Relaxed crystal structures

ScCo6Ge6 (P6/mmm), relaxed in r2SCAN:
{"group": "P6/mmm", "cell": {"a": 5, "c": 7.692}, "sites": [["Sc", "1a", 0, 0, 0], ["Co", "6i", 0.5, 0, 0.2499], ["Ge", "2c", "1/3", "2/3", 0], ["Ge", "2d", "1/3", "2/3", 0.5], ["Ge", "2e", 0, 0, 0.3402]]}

ScCr6Ge6 (Amm2), relaxed in r2SCAN:
{"group": "Amm2", "cell": {"a": 8.241, "b": 9.245, "c": 5.191}, "sites": [["Sc", "2a", 0, 0, 0], ["Cr", "4c", 0.2518, 0, 0.4786], ["Cr", "8f", 0.2491, 0.2434, 0.2614], ["Ge", "4c", 0.3419, 0, 0.9795], ["Ge", "4d", 0, 0.1609, 0.5097], ["Ge", "4e", 0.5, 0.1646, 0.514]]}

ScCr6Ge6 (P6/mmm), no spin, relaxed in r2SCAN:
{"group": "P6/mmm", "cell": {"a": 5.018, "c": 8.215}, "sites": [["Sc", "1a", 0, 0, 0], ["Cr", "6i", 0.5, 0, 0.2486], ["Ge", "2c", "1/3", "2/3", 0], ["Ge", "2d", "1/3", "2/3", 0.5], ["Ge", "2e", 0, 0, 0.3426]]}

YV6Ge6 (P6/mmm), relaxed in r2SCAN:
{"group": "P6/mmm", "cell": {"a": 5.224, "c": 8.436}, "sites": [["Y", "1a", 0, 0, 0], ["V", "6i", 0.5, 0, 0.2516], ["Ge", "2c", "1/3", "2/3", 0], ["Ge", "2d", "1/3", "2/3", 0.5], ["Ge", "2e", 0, 0, 0.3399]]}

HfFe6Ge6 (P6/mmm), relaxed in r2SCAN:
{"group": "P6/mmm", "cell": {"a": 5.058, "c": 8.106}, "sites": [["Hf", "1a", 0, 0, 0], ["Fe", "6i", 0.5, 0, 0.2499], ["Ge", "2c", "1/3", "2/3", 0], ["Ge", "2d", "1/3", "2/3", 0.5], ["Ge", "2e", 0, 0, 0.3379]]}

ScV6Ge4Sb2 (P6/mmm), relaxed in r2SCAN:
{"group": "P6/mmm", "cell": {"a": 5.242, "c": 8.779}, "sites": [["Sc", "1a", 0, 0, 0], ["V", "6i", 0.5, 0, 0.2405], ["Ge", "2c", "1/3", "2/3", 0], ["Sb", "2d", "1/3", "2/3", 0.5], ["Ge", "2e", 0, 0, 0.3031]]}

ScV6Ge4Si2 (P6/mmm), relaxed in r2SCAN:
{"group": "P6/mmm", "cell": {"a": 5.133, "c": 8.385}, "sites": [["Sc", "1a", 0, 0, 0], ["V", "6i", 0.5, 0, 0.2505], ["Ge", "2c", "1/3", "2/3", 0], ["Ge", "2d", "1/3", "2/3", 0.5], ["Si", "2e", 0, 0, 0.3328]]}

ScV6Ge4As2 (P6/mmm), relaxed in r2SCAN:
{"group": "P6/mmm", "cell": {"a": 5.154, "c": 8.434}, "sites": [["Sc", "1a", 0, 0, 0], ["V", "6i", 0.5, 0, 0.2508], ["Ge", "2c", "1/3", "2/3", 0], ["Ge", "2d", "1/3", "2/3", 0.5], ["As", "2e", 0, 0, 0.3266]]}

TiV6Ge6 (P6/mmm), relaxed in r2SCAN:
{"group": "P6/mmm", "cell": {"a": 5.119, "c": 8.496}, "sites": [["Ti", "1a", 0, 0, 0], ["V", "6i", 0.5, 0, 0.2496], ["Ge", "2c", "1/3", "2/3", 0], ["Ge", "2d", "1/3", "2/3", 0.5], ["Ge", "2e", 0, 0, 0.3043]]}

NbV6Ge6 (P6/mmm), relaxed in r2SCAN:
{"group": "P6/mmm", "cell": {"a": 5.109, "c": 8.533}, "sites": [["Nb", "1a", 0, 0, 0], ["V", "6i", 0.5, 0, 0.25], ["Ge", "2c", "1/3", "2/3", 0], ["Ge", "2d", "1/3", "2/3", 0.5], ["Ge", "2e", 0, 0, 0.3073]]}

V6MoGe6 (P6/mmm), relaxed in r2SCAN:
{"group": "P6/mmm", "cell": {"a": 5.09, "c": 8.531}, "sites": [["Mo", "1a", 0, 0, 0], ["V", "6i", 0.5, 0, 0.2493], ["Ge", "2c", "1/3", "2/3", 0], ["Ge", "2d", "1/3", "2/3", 0.5], ["Ge", "2e", 0, 0, 0.3022]]}

TaV6Ge6 (P6/mmm), relaxed in r2SCAN:
{"group": "P6/mmm", "cell": {"a": 5.104, "c": 8.511}, "sites": [["Ta", "1a", 0, 0, 0], ["V", "6i", 0.5, 0, 0.2494], ["Ge", "2c", "1/3", "2/3", 0], ["Ge", "2d", "1/3", "2/3", 0.5], ["Ge", "2e", 0, 0, 0.3097]]}

NbV6Ge4As2 (P6/mmm), relaxed in r2SCAN:
{"group": "P6/mmm", "cell": {"a": 5.106, "c": 8.531}, "sites": [["Nb", "1a", 0, 0, 0], ["V", "6i", 0.5, 0, 0.2492], ["Ge", "2c", "1/3", "2/3", 0], ["Ge", "2d", "1/3", "2/3", 0.5], ["As", "2e", 0, 0, 0.3093]]}

TaV6Sn2Ge4 (P6/mmm), relaxed in r2SCAN:
{"group": "P6/mmm", "cell": {"a": 5.15, "c": 8.999}, "sites": [["Ta", "1a", 0, 0, 0], ["V", "6i", 0.5, 0, 0.2364], ["Ge", "2c", "1/3", "2/3", 0], ["Sn", "2d", "1/3", "2/3", 0.5], ["Ge", "2e", 0, 0, 0.2883]]}

HfV6Sn2Ge4 (P6/mmm), relaxed in r2SCAN:
{"group": "P6/mmm", "cell": {"a": 5.183, "c": 8.987}, "sites": [["Hf", "1a", 0, 0, 0], ["V", "6i", 0.5, 0, 0.237], ["Ge", "2c", "1/3", "2/3", 0], ["Sn", "2d", "1/3", "2/3", 0.5], ["Ge", "2e", 0, 0, 0.2967]]}
